Relaxed structures: Pm-3m Cu3Au(100) on Fm-3m ScN(100)

4 cells of Cu3Au(100) on 5 of ScN(100), with [001] along [01-3]; the film is strained by −4.5% and −4.5% in the plane and +5.2% along its normal. The learned potential PET-MAD placed the film on the substrate, for up to three pairs of terminations. DFT then relaxed up to 6 Å on each side of the interface, with the rest of the substrate held and the rest of the film rigid, and the same atoms of each slab alone.

The interface (16 Au, 48 Cu, 50 N and 50 Sc atoms), relaxed in r2SCAN+rVV10:
164
Lattice="3.1844 6.3688 0 -6.3688 3.1844 0 0 0 50.4" pbc="T T F"
N -3.184 3.183 7.037
N 0 3.183 7.037
N -3.184 6.367 7.037
N 0 6.367 7.037
N -3.184 9.552 7.037
Sc -1.592 1.591 7.065
Sc -4.777 4.775 7.065
Sc -1.592 4.775 7.065
Sc 1.592 4.775 7.065
Sc -1.592 7.959 7.065
N -1.594 1.591 9.222
Sc -6.366 3.185 9.238
Sc -3.182 3.185 9.238
Sc 0.003 3.185 9.238
N -4.778 4.775 9.222
N -1.594 4.775 9.222
N 1.591 4.775 9.222
Sc -3.182 6.369 9.238
Sc 0.003 6.369 9.238
N -1.594 7.96 9.222
N 0 0 11.457
Sc -1.592 1.592 11.457
N -3.184 3.184 11.457
N 0 3.184 11.457
Sc -4.777 4.777 11.457
Sc -1.592 4.777 11.457
Sc 1.592 4.777 11.457
N -3.184 6.369 11.457
N 0 6.369 11.457
Sc -1.592 7.961 11.457
Sc 0 0 13.709
N -1.592 1.592 13.709
Sc -3.184 3.184 13.709
Sc 0 3.184 13.709
N -4.777 4.777 13.709
N -1.592 4.777 13.709
N 1.592 4.777 13.709
Sc -3.184 6.369 13.709
Sc 0 6.369 13.709
N -1.592 7.961 13.709
N 0 0 15.961
Sc -1.592 1.592 15.961
N -3.184 3.184 15.961
N 0 3.184 15.961
Sc -4.777 4.777 15.961
Sc -1.592 4.777 15.961
Sc 1.592 4.777 15.961
N -3.184 6.369 15.961
N 0 6.369 15.961
Sc -1.592 7.961 15.961
Sc 0 0 18.212
N -1.592 1.592 18.212
Sc -3.184 3.184 18.212
Sc 0 3.184 18.212
N -4.777 4.777 18.212
N -1.592 4.777 18.212
N 1.592 4.777 18.212
Sc -3.184 6.369 18.212
Sc 0 6.369 18.212
N -1.592 7.961 18.212
N 0 0 20.464
Sc -1.592 1.592 20.464
N -3.184 3.184 20.464
N 0 3.184 20.464
Sc -4.777 4.777 20.464
Sc -1.592 4.777 20.464
Sc 1.592 4.777 20.464
N -3.184 6.369 20.464
N 0 6.369 20.464
Sc -1.592 7.961 20.464
Sc 0.001 0.002 22.695
N -1.594 1.593 22.701
Sc -3.185 3.185 22.695
Sc 0 3.184 22.695
N -4.777 4.775 22.7
N -1.592 4.778 22.7
N 1.594 4.776 22.701
Sc -3.184 6.368 22.695
Sc -0.001 6.367 22.695
N -1.592 7.961 22.695
Sc -1.599 1.593 24.926
N -3.187 3.191 24.948
N 0 3.184 24.93
Sc -4.769 4.776 24.932
Sc -1.6 4.778 24.932
Sc 1.599 4.776 24.926
N -3.182 6.363 24.948
N 0.006 6.37 24.946
N 3.178 6.368 24.946
Sc -1.592 7.961 24.926
N -1.598 1.595 27.131
Sc 0 3.185 27.084
N -4.797 4.772 27.125
N -1.572 4.782 27.125
N 1.598 4.774 27.131
Sc 0.006 6.38 27.137
Sc 3.178 6.358 27.137
N -1.592 7.961 27.09
Sc -3.228 3.171 27.172
Sc -3.141 6.382 27.172
Cu -1.528 1.889 29.091
Cu 1.528 4.48 29.091
Cu -1.318 4.63 29.085
Cu -5.053 4.925 29.085
Cu -0.572 7.249 29.74
Cu -2.613 8.677 29.74
Cu -3.506 3.379 29.985
Cu -2.861 6.178 29.986
Cu -0.002 3.185 30.528
Cu 1.592 6.369 30.65
Au -5.669 4.107 31.626
Au -0.701 5.448 31.625
Au -2.136 2.256 31.734
Au -4.237 7.297 31.734
Cu -1.594 7.961 31.871
Cu -3.185 4.777 31.951
Cu -0.764 1.579 33.75
Cu -3.994 3.156 33.651
Cu -1.586 3.972 33.681
Cu 0.76 4.791 33.75
Cu -4.785 5.582 33.681
Cu -2.378 6.398 33.652
Cu 0.014 7.15 33.655
Cu -3.202 8.773 33.654
Au -2.39 2.389 35.676
Cu -0.001 3.185 35.676
Au -5.574 3.981 35.676
Cu -3.186 4.777 35.676
Au -0.798 5.573 35.676
Cu 1.591 6.369 35.676
Au -3.982 7.165 35.676
Cu -1.594 7.962 35.676
Cu -0.797 1.593 37.636
Cu -3.982 3.185 37.636
Cu -1.594 3.981 37.636
Cu 0.795 4.777 37.636
Cu -4.778 5.573 37.636
Cu -2.39 6.369 37.636
Cu -0.001 7.165 37.636
Cu -3.186 8.758 37.636
Au -2.388 2.388 39.578
Cu -0.001 3.185 39.585
Au -5.572 3.98 39.578
Cu -3.185 4.777 39.585
Au -0.796 5.573 39.578
Cu 1.592 6.369 39.585
Au -3.98 7.165 39.578
Cu -1.593 7.961 39.585
Cu -0.797 1.592 41.533
Cu -3.981 3.184 41.533
Cu -1.596 3.98 41.533
Cu 0.795 4.777 41.533
Cu -4.78 5.572 41.533
Cu -2.389 6.369 41.533
Cu -0.003 7.165 41.533
Cu -3.188 8.757 41.533
Cu -0.002 3.185 43.355
Cu -3.186 4.777 43.355
Cu 1.59 6.369 43.355
Cu -1.594 7.961 43.355
Au -2.39 2.389 43.527
Au -5.575 3.981 43.527
Au -0.798 5.573 43.527
Au -3.982 7.165 43.527

The strained slab of Pm-3m Cu3Au(100) alone (16 Au and 48 Cu atoms), relaxed in r2SCAN+rVV10:
64
Lattice="3.1844 6.3688 0 -6.3688 3.1844 0 0 0 26.88" pbc="T T F"
Cu -0.995 1.203 6.509
Cu 1.198 2.584 6.509
Cu -3.789 3.575 6.51
Cu -1.206 3.786 6.509
Cu 0.987 5.167 6.509
Cu -2.587 5.979 6.509
Cu -0.394 7.36 6.509
Cu -2.799 8.563 6.51
Au -2.392 2.389 8.431
Au -5.576 3.982 8.431
Au -0.8 5.574 8.431
Au -3.984 7.165 8.431
Cu -0.003 3.186 8.612
Cu -3.188 4.777 8.613
Cu 1.589 6.369 8.611
Cu -1.596 7.962 8.612
Cu -0.801 1.59 10.47
Cu -3.982 3.188 10.47
Cu -1.592 3.98 10.47
Cu 0.794 4.78 10.47
Cu -4.783 5.575 10.47
Cu -2.393 6.367 10.47
Cu -0.006 7.167 10.47
Cu -3.185 8.757 10.47
Au -2.391 2.39 12.458
Cu -0.002 3.186 12.458
Au -5.575 3.982 12.458
Cu -3.187 4.778 12.458
Au -0.799 5.574 12.458
Cu 1.59 6.37 12.458
Au -3.983 7.166 12.458
Cu -1.595 7.962 12.458
Cu -0.799 1.593 14.418
Cu -3.983 3.186 14.418
Cu -1.595 3.982 14.418
Cu 0.794 4.778 14.418
Cu -4.779 5.574 14.418
Cu -2.391 6.37 14.418
Cu -0.002 7.166 14.418
Cu -3.187 8.758 14.418
Au -2.389 2.389 16.36
Cu -0.002 3.186 16.367
Au -5.573 3.981 16.36
Cu -3.186 4.778 16.367
Au -0.797 5.573 16.36
Cu 1.591 6.37 16.367
Au -3.981 7.166 16.36
Cu -1.594 7.962 16.367
Cu -0.798 1.593 18.315
Cu -3.983 3.185 18.315
Cu -1.597 3.981 18.314
Cu 0.794 4.777 18.315
Cu -4.781 5.573 18.314
Cu -2.39 6.369 18.315
Cu -0.005 7.165 18.314
Cu -3.189 8.758 18.314
Cu -0.003 3.185 20.137
Cu -3.188 4.777 20.137
Cu 1.589 6.37 20.137
Cu -1.595 7.962 20.137
Au -2.391 2.389 20.309
Au -5.576 3.982 20.309
Au -0.799 5.574 20.309
Au -3.984 7.166 20.309

The interface (16 Au, 48 Cu, 50 N and 50 Sc atoms), relaxed in r2SCAN+rVV10:
164
Lattice="3.1844 6.3688 0 -6.3688 3.1844 0 0 0 50.4" pbc="T T F"
Sc -1.592 1.591 7.044
N -3.184 3.183 7.017
N 0 3.183 7.017
Sc -4.777 4.775 7.044
Sc -1.592 4.775 7.044
Sc 1.592 4.775 7.044
N -3.184 6.367 7.017
N 0 6.367 7.017
Sc -1.592 7.959 7.044
N -3.184 9.552 7.017
N -1.594 1.591 9.201
Sc -6.366 3.185 9.217
Sc -3.182 3.185 9.217
Sc 0.003 3.185 9.217
N -4.778 4.775 9.201
N -1.594 4.775 9.201
N 1.591 4.775 9.201
Sc -3.182 6.369 9.217
Sc 0.003 6.369 9.217
N -1.594 7.96 9.201
N 0 0 11.436
Sc -1.592 1.592 11.436
N -3.184 3.184 11.436
N 0 3.184 11.436
Sc -4.777 4.777 11.436
Sc -1.592 4.777 11.436
Sc 1.592 4.777 11.436
N -3.184 6.369 11.436
N 0 6.369 11.436
Sc -1.592 7.961 11.436
Sc 0 0 13.688
N -1.592 1.592 13.688
Sc -3.184 3.184 13.688
Sc 0 3.184 13.688
N -4.777 4.777 13.688
N -1.592 4.777 13.688
N 1.592 4.777 13.688
Sc -3.184 6.369 13.688
Sc 0 6.369 13.688
N -1.592 7.961 13.688
N 0 0 15.94
Sc -1.592 1.592 15.94
N -3.184 3.184 15.94
N 0 3.184 15.94
Sc -4.777 4.777 15.94
Sc -1.592 4.777 15.94
Sc 1.592 4.777 15.94
N -3.184 6.369 15.94
N 0 6.369 15.94
Sc -1.592 7.961 15.94
Sc 0 0 18.191
N -1.592 1.592 18.191
Sc -3.184 3.184 18.191
Sc 0 3.184 18.191
N -4.777 4.777 18.191
N -1.592 4.777 18.191
N 1.592 4.777 18.191
Sc -3.184 6.369 18.191
Sc 0 6.369 18.191
N -1.592 7.961 18.191
N 0 0 20.443
Sc -1.592 1.592 20.443
N -3.184 3.184 20.443
N 0 3.184 20.443
Sc -4.777 4.777 20.443
Sc -1.592 4.777 20.443
Sc 1.592 4.777 20.443
N -3.184 6.369 20.443
N 0 6.369 20.443
Sc -1.592 7.961 20.443
Sc -0.002 0.003 22.677
N -1.595 1.595 22.67
Sc -3.187 3.187 22.677
Sc -0.002 3.184 22.676
N -4.778 4.779 22.68
N -1.594 4.778 22.677
N 1.589 4.781 22.678
Sc -3.187 6.371 22.676
Sc -0.004 6.374 22.676
N -1.595 7.963 22.681
N 0.002 0.006 24.924
Sc -1.598 1.597 24.91
N -3.196 3.189 24.924
N 0.002 3.189 24.924
Sc -4.782 4.775 24.918
Sc -1.59 4.782 24.906
Sc 1.58 4.781 24.906
N -3.189 6.374 24.915
N -0.012 6.375 24.925
Sc -1.596 7.973 24.919
Sc -0.039 0.02 27.133
N -1.6 1.6 27.052
Sc -3.158 3.181 27.138
Sc -0.017 3.188 27.137
N -4.76 4.79 27.131
N -1.582 4.78 27.079
N 1.567 4.788 27.083
Sc -3.19 6.375 27.079
Sc 0.001 6.377 27.143
N -1.625 7.966 27.135
Cu -4.438 4.924 29.152
Cu -1.986 7.869 29.156
Au 1.754 4.308 29.544
Au -1.824 5.319 29.578
Au -0.129 0.571 29.949
Au -3.132 2.691 29.966
Cu -0.599 3.118 30.016
Cu 0.528 6.507 30.033
Cu -3.22 6.44 31.48
Cu 0.88 2.402 31.727
Cu -0.057 4.806 31.746
Cu -0.936 7.23 31.749
Cu -4.835 3.215 31.845
Cu -1.629 1.65 31.867
Cu -2.408 4.102 31.888
Cu 2.273 5.559 31.876
Cu -2.462 8.021 33.743
Au -0.052 0.865 33.786
Au -3.242 2.417 33.79
Cu -0.855 3.258 33.776
Au 1.547 3.987 33.757
Cu -4.02 4.812 33.751
Au -1.659 5.663 33.764
Cu 0.744 6.393 33.773
Cu -1.649 1.642 35.764
Cu 0.739 2.438 35.764
Cu -4.833 3.234 35.764
Cu -2.445 4.03 35.764
Cu -0.057 4.826 35.764
Cu 2.331 5.622 35.764
Cu -3.241 6.418 35.764
Cu -0.853 7.214 35.764
Au -0.057 0.845 37.725
Au -3.241 2.438 37.725
Cu -0.853 3.234 37.725
Au 1.535 4.03 37.725
Cu -4.037 4.826 37.725
Au -1.649 5.622 37.725
Cu 0.739 6.418 37.725
Cu -2.445 8.01 37.725
Cu -1.652 1.641 39.673
Cu 0.733 2.44 39.674
Cu -4.836 3.233 39.673
Cu -2.451 4.032 39.674
Cu -0.06 4.825 39.673
Cu 2.325 5.624 39.674
Cu -3.244 6.417 39.673
Cu -0.859 7.216 39.674
Au -0.055 0.846 41.628
Au -3.24 2.438 41.628
Cu -0.853 3.233 41.641
Au 1.537 4.03 41.628
Cu -4.038 4.825 41.641
Au -1.647 5.622 41.628
Cu 0.739 6.417 41.641
Cu -2.446 8.009 41.641
Cu -1.65 1.638 43.561
Cu 0.739 2.436 43.561
Cu -4.834 3.23 43.561
Cu -2.445 4.028 43.561
Cu -0.057 4.823 43.561
Cu 2.331 5.62 43.561
Cu -3.242 6.415 43.561
Cu -0.853 7.212 43.561

The strained slab of Pm-3m Cu3Au(100) alone (16 Au and 48 Cu atoms), relaxed in r2SCAN+rVV10:
64
Lattice="3.1844 6.3688 0 -6.3688 3.1844 0 0 0 26.88" pbc="T T F"
Au -0.068 0.863 6.559
Au -3.255 2.451 6.559
Au 1.521 4.044 6.559
Au -1.66 5.639 6.559
Cu -0.868 3.25 6.693
Cu -4.047 4.841 6.692
Cu 0.729 6.433 6.692
Cu -2.46 8.027 6.693
Cu 0.728 2.452 8.55
Cu -0.865 7.229 8.55
Cu -1.661 1.658 8.552
Cu -4.846 3.248 8.552
Cu -2.458 4.045 8.552
Cu -0.07 4.84 8.552
Cu 2.318 5.638 8.552
Cu -3.254 6.434 8.552
Au -0.067 0.865 10.527
Au -3.257 2.45 10.527
Cu -0.871 3.251 10.506
Au 1.52 4.042 10.527
Cu -4.045 4.84 10.506
Au -1.66 5.641 10.527
Cu 0.731 6.432 10.506
Cu -2.463 8.028 10.506
Cu -1.663 1.659 12.505
Cu 0.725 2.455 12.505
Cu -4.847 3.251 12.505
Cu -2.459 4.047 12.505
Cu -0.071 4.843 12.505
Cu 2.317 5.639 12.505
Cu -3.255 6.435 12.505
Cu -0.867 7.231 12.505
Au -0.071 0.863 14.466
Au -3.255 2.455 14.466
Cu -0.867 3.251 14.466
Au 1.521 4.047 14.466
Cu -4.051 4.843 14.466
Au -1.663 5.639 14.466
Cu 0.725 6.435 14.466
Cu -2.459 8.027 14.466
Cu -1.666 1.658 16.414
Cu 0.719 2.457 16.415
Cu -4.85 3.25 16.414
Cu -2.465 4.049 16.415
Cu -0.074 4.842 16.414
Cu 2.311 5.641 16.415
Cu -3.258 6.434 16.414
Cu -0.873 7.233 16.415
Au -0.069 0.863 18.368
Au -3.253 2.455 18.368
Cu -0.867 3.25 18.382
Au 1.523 4.047 18.368
Cu -4.052 4.842 18.382
Au -1.661 5.639 18.368
Cu 0.725 6.434 18.382
Cu -2.459 8.027 18.382
Cu -1.663 1.655 20.301
Cu 0.725 2.453 20.302
Cu -4.848 3.248 20.301
Cu -2.459 4.045 20.302
Cu -0.071 4.84 20.301
Cu 2.317 5.637 20.302
Cu -3.256 6.432 20.301
Cu -0.867 7.229 20.302
